Relaxed structures: In0.1875Al0.0625Ga0.75As/In0.0625Ga0.9375As on GaAs(001)

Each layer is strained to the substrate's lattice, and an alloy is one quasirandom cell.

A superlattice of the two layers (AlAs48Ga40In7), relaxed in r2SCAN:
96
Lattice="7.9917 0 0 0 7.9917 0 0 0 34.5459" pbc="T T T"
In 0.026 0.016 0.732
Ga 3.969 0.021 0.743
Ga 0.029 3.974 0.72
Ga 3.979 3.979 0.742
As 5.993 3.908 2.092
As 5.901 0.1 2.198
As 2.014 3.993 2.19
As 2.089 7.989 2.298
Ga 5.955 2.039 3.645
In 5.968 5.967 3.65
Ga 2.03 2.028 3.661
Ga 2.043 5.959 3.665
As 7.984 2.094 5.015
As 3.997 2.016 5.132
As 0.099 5.898 5.105
As 3.916 5.99 5.217
In 0.011 0.023 6.57
Ga 3.981 0.023 6.591
Al 0.015 3.976 6.566
Ga 3.984 3.984 6.583
As 2.007 3.98 7.999
As 5.986 3.994 7.979
As 2.084 0.01 8.107
As 5.906 0.001 8.087
Ga 2.03 2.029 9.451
Ga 5.957 2.03 9.451
Ga 2.031 5.959 9.451
Ga 5.96 5.961 9.451
As 0.01 2.082 10.795
As 0.001 5.907 10.816
As 3.98 2.011 10.901
As 3.995 5.986 10.921
In 0.023 0.011 12.335
Ga 3.977 0.017 12.332
Ga 0.024 3.981 12.309
Ga 3.986 3.986 12.317
As 5.989 3.915 13.679
As 5.898 0.097 13.802
As 2.019 3.996 13.764
As 2.096 7.986 13.889
Ga 2.036 2.036 15.24
Ga 5.951 2.048 15.235
In 5.959 5.961 15.249
Ga 2.047 5.951 15.252
As 7.989 2.093 16.587
As 3.993 2.027 16.722
As 0.101 5.896 16.685
As 3.908 5.977 16.818
In 0.016 0.025 18.137
Ga 0.02 3.969 18.145
Ga 3.974 0.026 18.163
Ga 3.978 3.978 18.201
As 5.908 0.002 19.638
As 1.986 3.968 19.613
As 6.007 3.991 19.572
As 2.079 0.022 19.679
Ga 5.984 2.009 21.02
Ga 2.006 5.979 21.021
Ga 5.983 5.98 21.013
Ga 2.009 2.008 21.068
As 7.981 1.995 22.44
As 3.997 5.98 22.438
As 7.988 5.994 22.423
As 4.008 2.008 22.456
Ga 3.998 3.998 23.847
Ga 7.988 3.998 23.846
Ga 3.999 7.986 23.848
Ga 7.988 7.987 23.848
As 2.01 3.995 25.246
As 5.981 3.997 25.25
As 1.996 7.989 25.263
As 5.994 7.987 25.268
Ga 2.01 2.007 26.666
Ga 5.98 2.007 26.666
Ga 2.01 5.982 26.666
Ga 5.98 5.981 26.666
As 7.99 2.081 28.042
As 7.989 5.908 28.037
As 3.996 1.985 28.108
As 3.998 6.004 28.103
Ga 3.999 3.998 29.5
Ga 7.988 3.998 29.537
Ga 3.998 7.987 29.552
In 7.985 7.987 29.559
As 2.021 4.006 30.928
As 5.969 3.997 30.946
As 2.092 7.979 31.056
As 5.897 7.989 31.075
Ga 2.034 2.034 32.371
Ga 5.953 2.035 32.418
Ga 2.035 5.954 32.418
Ga 5.953 5.955 32.425
As 0.022 2.086 33.735
As 0.003 5.901 33.775
As 3.967 2.015 33.854
As 3.99 5.98 33.894
